Relaxed structures from a DFT study of CH3 on N's site in free-standing monolayer h-BN

They can include metastable forms and reference structures, such as a clean host or a free molecule. Learned potentials proposed many of the starting structures, and made any amorphous part.

A slab (B81CH3N80, charge +2), relaxed in rev-vdW-DF2:
165
Lattice="22.5838 0 0 -11.2919 19.5581 0 0 0 16" pbc="T T F"
H 20.248 1.539 6.404
N 20.104 1.465 7.433
N 10.035 5.795 7.534
N 12.542 5.796 7.54
B 8.784 6.521 7.532
B 11.287 6.521 7.529
B 13.79 6.525 7.544
N 6.274 7.967 7.546
N 8.782 7.966 7.52
N 11.289 7.967 7.519
N 13.797 7.969 7.535
B 7.531 8.691 7.529
B 10.036 8.69 7.517
B 12.541 8.692 7.526
B 15.047 8.696 7.546
N 7.528 10.138 7.529
N 10.036 10.138 7.521
N 12.545 10.139 7.53
N 15.053 10.141 7.549
B 6.276 10.861 7.544
B 8.783 10.858 7.528
B 11.291 10.858 7.531
B 13.798 10.861 7.546
N 8.783 12.308 7.543
B 10.038 0.001 7.613
B 12.543 0.002 7.599
B 15.048 0.002 7.597
N 7.529 1.449 7.639
N 10.036 1.45 7.596
N 12.545 1.451 7.589
N 15.052 1.452 7.598
N 17.561 1.455 7.597
B 8.787 2.176 7.601
B 11.288 2.176 7.581
B 13.788 2.179 7.587
B 16.281 2.186 7.6
B 18.743 2.219 7.583
N 6.275 3.622 7.628
N 8.782 3.622 7.574
N 11.289 3.623 7.562
N 13.796 3.625 7.573
N 16.302 3.628 7.592
N 18.808 3.635 7.617
B 10.036 4.349 7.554
B 7.535 4.35 7.581
B 12.537 4.351 7.557
B 15.036 4.357 7.575
B 17.533 4.371 7.601
N -2.516 5.803 7.64
N 5.021 5.795 7.608
N 7.528 5.794 7.553
N 15.049 5.799 7.561
N 17.556 5.804 7.591
B 3.779 6.532 7.626
B 6.282 6.523 7.565
B 16.293 6.532 7.569
B 18.802 6.539 7.601
N -3.769 7.972 7.589
N -1.256 7.969 7.637
N 1.256 7.969 7.647
N 3.767 7.969 7.594
N 16.305 7.972 7.56
B -2.515 8.702 7.604
B 0.002 8.702 7.634
B 2.516 8.7 7.609
B 5.025 8.696 7.562
B 17.555 8.701 7.571
N -5.021 10.142 7.571
N -2.51 10.141 7.595
N 0.001 10.141 7.612
N 2.511 10.141 7.591
N 5.02 10.14 7.556
B -3.767 10.869 7.585
B -1.255 10.87 7.603
B 1.257 10.869 7.6
B 3.768 10.866 7.573
B 16.306 10.866 7.565
N -6.274 12.313 7.582
N -3.764 12.314 7.594
N -1.254 12.314 7.602
N 1.256 12.314 7.597
N 3.766 12.313 7.576
N 6.274 12.31 7.554
N 11.292 12.308 7.552
N 13.801 12.31 7.567
B -5.019 13.037 7.599
B -2.509 13.04 7.604
B 0.001 13.04 7.602
B 2.511 13.038 7.589
B 5.02 13.033 7.57
B 7.528 13.026 7.556
B 10.038 13.022 7.559
B 12.547 13.024 7.576
B 15.056 13.03 7.59
N -7.527 14.482 7.629
N -5.019 14.487 7.625
N -2.509 14.488 7.616
N 0.002 14.488 7.607
N 2.512 14.488 7.595
N 5.021 14.485 7.582
N 7.529 14.48 7.576
N 10.039 14.477 7.592
N 12.549 14.478 7.619
B -6.271 15.204 7.649
B -3.762 15.21 7.631
B -1.253 15.212 7.615
B 1.256 15.212 7.603
B 3.765 15.207 7.592
B 6.273 15.197 7.588
B 8.783 15.185 7.595
B 11.295 15.184 7.635
N 8.785 16.648 7.627
N -1.254 16.662 7.621
N 1.258 16.663 7.605
N 3.77 16.662 7.598
N 6.278 16.657 7.605
B -2.507 17.385 7.637
B 0.001 17.386 7.612
B 2.508 17.384 7.601
B 5.017 17.377 7.6
B 7.526 17.355 7.626
N -2.51 18.835 7.635
N 0.001 18.835 7.608
N 2.513 18.837 7.6
N 5.027 18.838 7.596
N 7.538 18.831 7.624
B 6.261 19.552 7.598
B 7.533 0 7.659
N 5.023 1.448 7.744
B 6.288 2.177 7.665
N 3.768 3.623 7.747
B 5.036 4.355 7.654
B 20.049 4.384 7.667
N 2.514 5.801 7.692
B -1.26 6.54 7.679
B 1.266 6.539 7.704
B 13.805 15.192 7.654
N 11.296 16.644 7.708
N -8.78 16.65 7.729
N -6.275 16.659 7.699
N -3.765 16.661 7.652
B 10.04 17.335 7.697
B -5.014 17.38 7.689
N -5.021 18.834 7.706
B 8.785 19.482 7.662
B 3.804 2.183 7.812
N -1.265 3.643 7.83
B 2.543 4.377 7.776
N 0.001 5.801 7.762
B 12.556 17.346 7.78
B -7.521 17.368 7.758
N -7.529 18.831 7.841
N 10.043 18.811 7.788
B -6.26 19.554 7.768
N 1.26 3.643 7.947
B 0.003 4.39 7.88
N 2.525 1.444 8
B -1.289 2.26 7.984
N -10.034 18.81 7.952
B -8.763 19.528 7.96
B 1.418 2.269 8.13
B 11.301 19.457 8.065
C -0.176 1.385 8.654
H 0.587 1.902 9.331
H 21.903 1.052 9.596

A slab (B81CH3N80, charge +1, net moment 1 μB), relaxed in rev-vdW-DF2:
165
Lattice="22.5838 0 0 -11.2919 19.5581 0 0 0 16" pbc="T T F"
H 20.524 1.664 6.481
N 20.11 1.465 7.407
B 7.527 0.001 7.532
B 10.037 0 7.515
B 12.547 0.001 7.525
B 15.057 0.002 7.539
B 17.567 -0.001 7.542
N 7.527 1.449 7.536
N 10.037 1.449 7.517
N 12.548 1.45 7.527
N 15.058 1.451 7.544
N 17.57 1.455 7.54
B 8.782 2.173 7.522
B 11.291 2.174 7.519
B 13.798 2.175 7.532
B 16.302 2.181 7.543
B 18.79 2.199 7.507
N 8.782 3.622 7.517
N 11.291 3.622 7.513
N 13.801 3.623 7.522
N 16.31 3.625 7.525
N 18.819 3.629 7.548
B 7.528 4.346 7.527
B 10.036 4.346 7.509
B 12.543 4.348 7.512
B 15.051 4.351 7.516
B 17.557 4.355 7.527
N -2.512 5.803 7.55
N 5.017 5.795 7.549
N 7.527 5.794 7.513
N 10.036 5.794 7.501
N 12.545 5.795 7.501
N 15.055 5.797 7.502
N 17.564 5.8 7.508
B -3.767 6.529 7.504
B 6.274 6.518 7.518
B 8.781 6.518 7.5
B 11.29 6.519 7.496
B 13.798 6.52 7.496
B 16.305 6.525 7.495
N -3.765 7.972 7.477
N -1.254 7.969 7.515
N 1.254 7.968 7.529
N 3.763 7.968 7.516
N 6.272 7.966 7.499
N 8.781 7.966 7.49
N 11.291 7.967 7.488
N 13.8 7.968 7.485
N 16.309 7.97 7.478
B -5.021 8.696 7.47
B -2.511 8.696 7.482
B 0.003 8.696 7.508
B 2.51 8.692 7.508
B 5.018 8.692 7.498
B 7.528 8.691 7.49
B 10.036 8.69 7.486
B 12.544 8.692 7.483
B 15.054 8.695 7.477
N -5.019 10.143 7.461
N -2.509 10.142 7.465
N 0.001 10.142 7.48
N 2.509 10.141 7.487
N 5.018 10.14 7.486
N 7.527 10.138 7.484
N 10.036 10.138 7.482
N 12.546 10.139 7.479
N 15.056 10.141 7.47
B -6.275 10.867 7.464
B -3.764 10.869 7.46
B -1.254 10.867 7.469
B 1.255 10.867 7.48
B 3.765 10.865 7.485
B 6.273 10.862 7.486
B 8.781 10.861 7.484
B 11.291 10.862 7.481
B 13.801 10.864 7.474
N -6.273 12.315 7.466
N -3.764 12.316 7.46
N -1.254 12.315 7.466
N 1.255 12.315 7.477
N 3.764 12.314 7.486
N 6.272 12.311 7.49
N 8.782 12.309 7.488
N 11.292 12.31 7.485
N 13.802 12.312 7.477
B -7.528 13.038 7.476
B -5.019 13.04 7.467
B -2.51 13.041 7.465
B 0.002 13.041 7.474
B 2.51 13.039 7.486
B 5.018 13.036 7.494
B 7.528 13.032 7.495
B 10.037 13.03 7.492
B 12.546 13.033 7.487
N -7.527 14.486 7.491
N -5.019 14.489 7.478
N -2.509 14.489 7.474
N 0.001 14.489 7.482
N 2.511 14.489 7.496
N 5.019 14.486 7.507
N 7.527 14.481 7.508
N 10.037 14.479 7.507
N 12.548 14.481 7.505
B -8.781 15.206 7.513
B -6.274 15.213 7.496
B -3.764 15.214 7.484
B -1.254 15.213 7.484
B 1.256 15.213 7.495
B 3.766 15.212 7.51
B 6.274 15.205 7.519
B 8.782 15.198 7.516
B 11.293 15.2 7.525
N 8.782 16.649 7.539
N -6.275 16.662 7.526
N -3.765 16.662 7.501
N -1.254 16.662 7.496
N 1.258 16.663 7.507
N 3.768 16.663 7.523
N 6.276 16.658 7.538
B -5.02 17.385 7.526
B -2.51 17.386 7.503
B 0.002 17.387 7.506
B 2.511 17.386 7.521
B 5.021 17.383 7.535
N -5.022 18.835 7.548
N -2.51 18.835 7.514
N 0.002 18.835 7.515
N 2.514 18.836 7.53
N 5.027 18.838 7.54
B 5.016 0.001 7.6
N 5.019 1.45 7.611
B 6.274 2.173 7.565
N 6.272 3.622 7.556
B 5.018 4.346 7.584
B -2.507 4.365 7.648
N 2.508 5.797 7.608
B -1.252 6.525 7.576
B 1.253 6.521 7.595
B 3.766 6.522 7.555
N 11.293 16.648 7.573
N -8.782 16.655 7.551
B -7.529 17.385 7.571
B 7.531 17.369 7.552
B 10.04 17.359 7.584
B 12.549 17.373 7.608
N -7.534 18.836 7.637
N 7.537 18.831 7.559
B 8.795 19.512 7.57
B 2.507 -0.001 7.746
B 3.769 2.176 7.687
N 3.764 3.625 7.658
B 2.513 4.35 7.693
N -0.002 5.795 7.651
N -10.04 18.816 7.745
N 10.038 18.813 7.662
N 2.516 1.456 7.804
N 1.259 3.632 7.845
B -0.007 4.353 7.819
N -1.276 3.652 7.899
B 11.29 19.516 7.918
B 1.278 2.188 8.004
C 0 1.417 8.449
B 21.204 2.221 8.408
H 0.254 1.218 9.519
H 20.633 2.217 9.509

A slab (B81CH3N80), relaxed in rev-vdW-DF2:
165
Lattice="22.5838 0 0 -11.2919 19.5581 0 0 0 16" pbc="T T F"
H 0.412 1.686 6.244
B 1.323 2.212 6.833
N 2.515 1.451 7.134
N 1.259 3.625 7.135
B 3.77 2.175 7.236
N 3.769 3.625 7.225
B 2.514 4.35 7.236
N 5.019 1.452 7.324
B 6.275 2.175 7.336
N 6.276 3.624 7.321
B 5.022 4.348 7.289
B 7.531 4.348 7.348
N 2.512 5.794 7.325
N 5.022 5.796 7.321
B 3.767 6.52 7.337
B 6.276 6.521 7.348
B 2.491 0.017 7.394
B 5.011 0.004 7.353
B 7.524 0.001 7.373
B 10.035 0 7.4
B 12.546 -0.001 7.439
N 10.037 1.449 7.395
N 12.547 1.448 7.436
N 7.528 1.45 7.362
B 8.783 2.174 7.375
B 11.292 2.173 7.412
N 8.785 3.623 7.37
N 11.294 3.622 7.408
B 0.005 4.322 7.395
B 10.04 4.347 7.388
B 12.549 4.346 7.426
N 0.003 5.777 7.395
N 7.531 5.797 7.354
N 10.04 5.796 7.389
N 12.549 5.795 7.421
B -1.249 6.507 7.44
B 1.254 6.511 7.354
B 8.785 6.521 7.377
B 11.295 6.52 7.406
B 13.804 6.519 7.434
N -3.76 7.96 7.44
N -1.252 7.958 7.424
N 1.254 7.961 7.372
N 3.765 7.967 7.363
N 6.275 7.969 7.37
N 8.785 7.97 7.389
N 11.294 7.969 7.41
N 13.804 7.968 7.428
N 16.313 7.966 7.439
B -5.015 8.688 7.435
B -2.506 8.685 7.428
B 0 8.686 7.399
B 2.509 8.689 7.374
B 5.02 8.693 7.375
B 7.53 8.694 7.388
B 10.039 8.694 7.406
B 12.549 8.694 7.421
B 15.059 8.692 7.431
N -5.018 10.139 7.425
N -2.509 10.136 7.418
N -0.001 10.136 7.402
N 2.508 10.138 7.391
N 5.019 10.141 7.395
N 7.529 10.143 7.407
N 10.039 10.143 7.421
N 12.548 10.143 7.427
N 15.057 10.142 7.428
B -6.272 10.866 7.426
B -3.763 10.863 7.42
B -1.255 10.862 7.41
B 1.253 10.862 7.4
B 3.763 10.864 7.401
B 6.274 10.866 7.412
B 8.784 10.868 7.425
B 11.293 10.868 7.433
B 13.802 10.868 7.43
N -6.275 12.317 7.425
N -3.766 12.313 7.416
N -1.256 12.312 7.41
N 1.253 12.312 7.409
N 3.763 12.313 7.419
N 6.273 12.315 7.435
N 13.801 12.318 7.438
B -7.53 13.044 7.434
B -5.02 13.04 7.419
B -2.511 13.038 7.412
B -0.002 13.037 7.412
B 2.508 13.037 7.421
B 5.018 13.038 7.439
N -7.533 14.495 7.438
N -5.023 14.49 7.417
N -2.512 14.487 7.41
N -0.002 14.486 7.416
N 2.507 14.486 7.435
B -6.278 15.218 7.426
B -3.767 15.213 7.409
B -1.257 15.211 7.411
B 1.253 15.211 7.429
N -6.281 16.668 7.422
N -3.769 16.663 7.401
N -1.258 16.66 7.409
N 1.253 16.66 7.435
B -7.536 17.396 7.438
B -5.024 17.388 7.397
B -2.513 17.386 7.399
B -0.002 17.384 7.42
N -7.542 18.845 7.394
N -5.025 18.837 7.371
N -2.512 18.835 7.39
N -0.002 18.833 7.419
B 15.055 -0.001 7.5
N 15.055 1.448 7.495
B 13.802 2.172 7.46
B 16.31 2.171 7.531
N 13.803 3.621 7.451
N 16.314 3.62 7.513
B 15.059 4.345 7.472
B 17.571 4.342 7.533
N -2.502 5.779 7.476
N 15.059 5.794 7.455
N 17.57 5.79 7.485
B -3.757 6.509 7.466
B 16.315 6.517 7.459
N 8.783 12.317 7.45
N 11.292 12.318 7.454
B 7.527 13.039 7.459
B 10.038 13.042 7.47
B 12.546 13.044 7.457
N 5.017 14.487 7.464
N 7.527 14.488 7.494
N 10.037 14.491 7.511
N 12.545 14.494 7.483
B -8.788 15.223 7.464
B 3.762 15.211 7.46
B 6.272 15.212 7.499
B 8.781 15.212 7.53
B 11.291 15.219 7.531
N -8.792 16.675 7.474
N 3.762 16.66 7.48
N 6.272 16.661 7.542
B 2.508 17.384 7.46
B 5.017 17.384 7.523
N 2.508 18.833 7.465
N 5.018 18.833 7.542
B 17.564 -0.001 7.607
N 17.562 1.447 7.594
N 18.825 3.618 7.608
B -2.496 4.33 7.576
N 8.779 16.659 7.593
N 11.291 16.667 7.606
B -10.044 17.405 7.574
B 7.526 17.384 7.607
B 18.815 2.17 7.668
N -1.233 3.598 7.668
B 10.032 17.383 7.666
N 7.528 18.833 7.679
N -10.047 18.864 7.667
N 20.058 1.453 7.845
N 10.033 18.817 7.845
B 8.778 19.555 7.818
B 21.296 2.19 8.053
B 11.29 19.521 8.053
C -0.15 1.362 8.781
H 0.775 1.896 9.024
H -0.614 1.093 9.756

A slab (B81CH3N80, charge -1, net moment 1 μB), relaxed in rev-vdW-DF2:
165
Lattice="22.5838 0 0 -11.2919 19.5581 0 0 0 16" pbc="T T F"
H 0.827 1.934 6.145
C -0.048 1.426 6.552
B -1.269 2.205 7.027
B -11.274 19.533 7.013
B 20.082 0.005 7.176
N 20.06 1.457 7.168
N 10.035 18.819 7.155
B 17.569 0.001 7.333
B 18.821 2.173 7.305
N 8.779 16.657 7.333
N 11.293 16.662 7.33
B 7.53 17.388 7.324
B 10.037 17.387 7.282
N -10.035 18.844 7.346
N 7.528 18.835 7.273
B 15.058 0 7.42
N 15.054 1.448 7.432
N 17.56 1.448 7.353
B 16.312 2.172 7.407
N -1.246 3.62 7.371
N 16.311 3.622 7.427
N 18.822 3.623 7.362
B -2.491 4.338 7.416
B 17.574 4.344 7.418
B 10.037 13.043 7.438
B 12.547 13.045 7.445
N 5.018 14.488 7.44
N 7.526 14.486 7.414
N 10.037 14.488 7.397
N 12.547 14.49 7.424
B -8.783 15.224 7.444
B 3.764 15.212 7.441
B 6.274 15.214 7.409
B 8.782 15.214 7.383
B 11.294 15.221 7.383
N 3.763 16.66 7.423
N 6.272 16.661 7.373
B -10.035 17.406 7.383
B 2.51 17.385 7.442
B 5.02 17.386 7.39
N 2.509 18.833 7.445
N 5.018 18.833 7.38
B 10.035 0 7.519
B 12.547 0 7.476
N 10.037 1.449 7.547
N 12.546 1.448 7.492
B 11.29 2.172 7.529
B 13.801 2.172 7.471
N 11.291 3.622 7.546
N 13.801 3.622 7.485
B 12.546 4.345 7.519
B 15.059 4.345 7.465
N -2.505 5.793 7.491
N 12.547 5.795 7.524
N 15.057 5.795 7.479
N 17.568 5.795 7.46
B -3.754 6.513 7.481
B -1.24 6.506 7.51
B 13.803 6.518 7.501
B 16.316 6.517 7.474
N -3.76 7.967 7.486
N -1.25 7.965 7.504
N 11.292 7.968 7.536
N 13.802 7.969 7.498
N 16.313 7.968 7.482
B -5.013 8.69 7.481
B -2.502 8.687 7.491
B 0.004 8.688 7.527
B 10.035 8.692 7.545
B 12.547 8.693 7.507
B 15.059 8.693 7.485
N -5.016 10.142 7.475
N -2.507 10.141 7.485
N 0.001 10.142 7.508
N 2.51 10.142 7.54
N 7.527 10.141 7.54
N 10.037 10.142 7.511
N 12.547 10.142 7.488
N 15.057 10.142 7.476
B -6.271 10.867 7.47
B -3.76 10.865 7.476
B -1.252 10.864 7.489
B 1.256 10.864 7.513
B 3.763 10.864 7.53
B 6.272 10.865 7.527
B 8.781 10.866 7.506
B 11.292 10.868 7.484
B 13.803 10.869 7.474
N -6.272 12.316 7.462
N -3.763 12.315 7.469
N -1.254 12.315 7.478
N 1.255 12.315 7.491
N 3.764 12.315 7.495
N 6.273 12.314 7.484
N 8.782 12.315 7.465
N 11.292 12.316 7.453
N 13.802 12.317 7.458
B -7.527 13.045 7.457
B -5.018 13.042 7.463
B -2.508 13.04 7.471
B 0.001 13.038 7.479
B 2.51 13.038 7.482
B 5.018 13.039 7.473
B 7.527 13.039 7.455
N -7.527 14.492 7.453
N -5.018 14.49 7.462
N -2.508 14.488 7.468
N 0.001 14.488 7.469
N 2.509 14.488 7.461
B -6.275 15.221 7.46
B -3.764 15.215 7.469
B -1.255 15.213 7.471
B 1.255 15.212 7.462
N -8.783 16.666 7.454
N -6.274 16.667 7.469
N -3.763 16.662 7.482
N -1.254 16.661 7.478
N 1.255 16.661 7.458
B -7.532 17.405 7.475
B -5.021 17.391 7.496
B -2.511 17.387 7.493
B 0 17.386 7.475
N -7.532 18.844 7.531
N -5.017 18.835 7.543
N -2.508 18.834 7.521
N 0 18.834 7.489
B 2.493 0.041 7.619
B 5.011 0.006 7.591
B 7.524 0.001 7.557
N 7.529 1.448 7.604
B 8.778 2.172 7.593
N 8.781 3.621 7.621
B 0.027 4.312 7.641
B 10.033 4.344 7.587
N 0.007 5.787 7.561
N 10.036 5.795 7.589
B 1.255 6.51 7.617
B 8.778 6.517 7.617
B 11.29 6.518 7.55
N 1.256 7.969 7.572
N 3.764 7.969 7.62
N 6.272 7.967 7.625
N 8.782 7.968 7.586
B 2.508 8.688 7.579
B 5.015 8.689 7.602
B 7.524 8.69 7.585
N 5.018 10.142 7.553
N 5.022 1.448 7.681
B 6.265 2.171 7.674
N 6.271 3.62 7.733
B 7.518 4.342 7.677
N 2.51 5.799 7.699
N 5.016 5.793 7.74
N 7.527 5.794 7.67
B 3.758 6.513 7.688
B 6.265 6.513 7.681
B 4.999 4.335 7.808
B 3.749 2.149 7.874
N 3.759 3.618 7.929
B 2.482 4.344 7.885
N 2.528 1.421 7.979
N 1.241 3.649 7.992
H 0.327 1.632 8.741
B 1.395 2.249 8.672
H 1.728 2.434 9.855

A slab (B81CH3N80, charge -2), relaxed in rev-vdW-DF2:
165
Lattice="22.5838 0 0 -11.2919 19.5581 0 0 0 16" pbc="T T F"
B 10.035 -0.002 6.68
B 12.549 -0.002 6.679
N 10.037 1.447 6.696
N 12.547 1.447 6.696
B 8.776 2.17 6.746
B 11.292 2.17 6.7
B 13.807 2.17 6.747
N 11.292 3.62 6.72
B 10.033 4.342 6.743
B 12.551 4.342 6.745
N -2.507 10.137 6.733
N 0 10.137 6.717
N 2.507 10.137 6.72
N 5.016 10.139 6.738
B -3.76 10.86 6.736
B -1.253 10.858 6.709
B 1.253 10.857 6.702
B 3.76 10.86 6.717
B 6.269 10.865 6.747
N -3.763 12.314 6.718
N -1.254 12.312 6.681
N 1.254 12.312 6.674
N 3.763 12.314 6.699
N 6.273 12.316 6.747
B -5.018 13.041 6.745
B -2.509 13.036 6.693
B 0 13.035 6.668
B 2.509 13.036 6.68
B 5.018 13.041 6.725
N -5.019 14.489 6.749
N -2.509 14.486 6.683
N 0 14.486 6.654
N 2.509 14.487 6.671
N 5.019 14.49 6.731
B -3.766 15.214 6.717
B -1.255 15.211 6.663
B 1.255 15.211 6.657
B 3.766 15.214 6.702
N -3.764 16.66 6.722
N -1.255 16.659 6.658
N 1.255 16.659 6.654
N 3.764 16.66 6.711
B -2.512 17.385 6.69
B 0 17.384 6.653
B 2.512 17.385 6.683
N -2.51 18.832 6.698
N 0 18.832 6.657
N 2.51 18.832 6.694
B 7.521 0 6.765
B 15.063 0 6.762
N 7.528 1.446 6.787
N 15.055 1.446 6.787
N 8.781 3.619 6.764
N 13.803 3.62 6.767
B 7.516 4.339 6.83
B 15.068 4.339 6.837
N 7.526 5.793 6.816
N 10.036 5.794 6.752
N 12.547 5.794 6.756
N 15.058 5.793 6.825
B 6.259 6.509 6.84
B 8.776 6.515 6.775
B 11.292 6.517 6.753
B 13.808 6.515 6.783
N -3.76 7.963 6.819
N -1.252 7.959 6.817
N 1.252 7.959 6.811
N 3.76 7.963 6.804
N 6.27 7.965 6.787
N 8.781 7.968 6.765
N 11.292 7.968 6.759
N 13.803 7.968 6.776
N 16.314 7.966 6.805
B -5.009 8.684 6.794
B -2.502 8.678 6.788
B 0 8.676 6.779
B 2.501 8.678 6.775
B 5.009 8.684 6.775
B 7.521 8.689 6.768
B 10.035 8.693 6.764
B 12.549 8.693 6.77
B 15.063 8.689 6.784
N -5.016 10.14 6.759
N 7.526 10.142 6.758
N 10.037 10.144 6.775
N 12.547 10.143 6.782
N 15.058 10.142 6.777
B -6.269 10.865 6.767
B 8.78 10.87 6.776
B 11.292 10.872 6.794
B 13.803 10.87 6.79
N -6.272 12.316 6.768
N 8.782 12.318 6.799
N 11.292 12.319 6.828
N 13.802 12.318 6.813
B -7.528 13.047 6.805
B 7.528 13.047 6.788
B 10.037 13.051 6.841
B 12.547 13.051 6.848
N -7.528 14.492 6.835
N 7.528 14.493 6.819
B -6.276 15.222 6.806
B 6.276 15.222 6.79
N -6.274 16.665 6.836
N 6.275 16.665 6.824
B -5.024 17.39 6.791
B 5.024 17.391 6.781
N -5.018 18.833 6.819
N 5.019 18.833 6.813
B 5.009 0.005 6.948
B 17.575 0.005 6.944
B 6.262 2.168 6.897
B 16.322 2.168 6.898
N 6.273 3.619 6.917
N 16.311 3.619 6.922
N 5.016 5.791 6.922
N 17.567 5.791 6.934
B -3.747 6.502 6.914
B -1.244 6.493 6.944
B 1.244 6.493 6.939
B 3.747 6.502 6.902
B 16.324 6.509 6.854
N 10.037 14.494 6.899
N 12.547 14.494 6.905
B -8.784 15.23 6.907
B 8.784 15.231 6.897
B -7.534 17.405 6.948
B 7.534 17.405 6.94
N 5.026 1.447 6.992
N 17.557 1.447 6.992
B 4.997 4.332 7.022
B 17.586 4.332 7.03
N -2.507 5.789 6.995
N 0 5.78 7.026
N 2.507 5.789 6.987
B 11.292 15.234 6.956
N -8.782 16.667 6.983
N 8.782 16.667 6.976
N -7.528 18.839 7.028
N 7.528 18.839 7.023
N 11.292 16.667 7.066
B -10.038 17.414 7.116
B 10.038 17.414 7.113
B 3.755 2.157 7.238
B 18.829 2.157 7.239
N 3.773 3.623 7.214
N 18.811 3.622 7.219
B -2.477 4.33 7.24
B 2.477 4.33 7.235
B 2.508 0.036 7.284
B 20.075 0.036 7.282
B 0 4.309 7.336
N -10.036 18.83 7.31
N 10.036 18.83 7.309
N 2.56 1.438 7.482
N 20.024 1.438 7.483
N -1.266 3.65 7.494
N 1.267 3.65 7.491
B 0 0.01 7.571
C 0 1.392 8.248
B 1.387 2.24 8.189
B 21.197 2.239 8.19
H 0.001 0.981 9.292
H 1.817 2.483 9.345
H 20.766 2.481 9.347
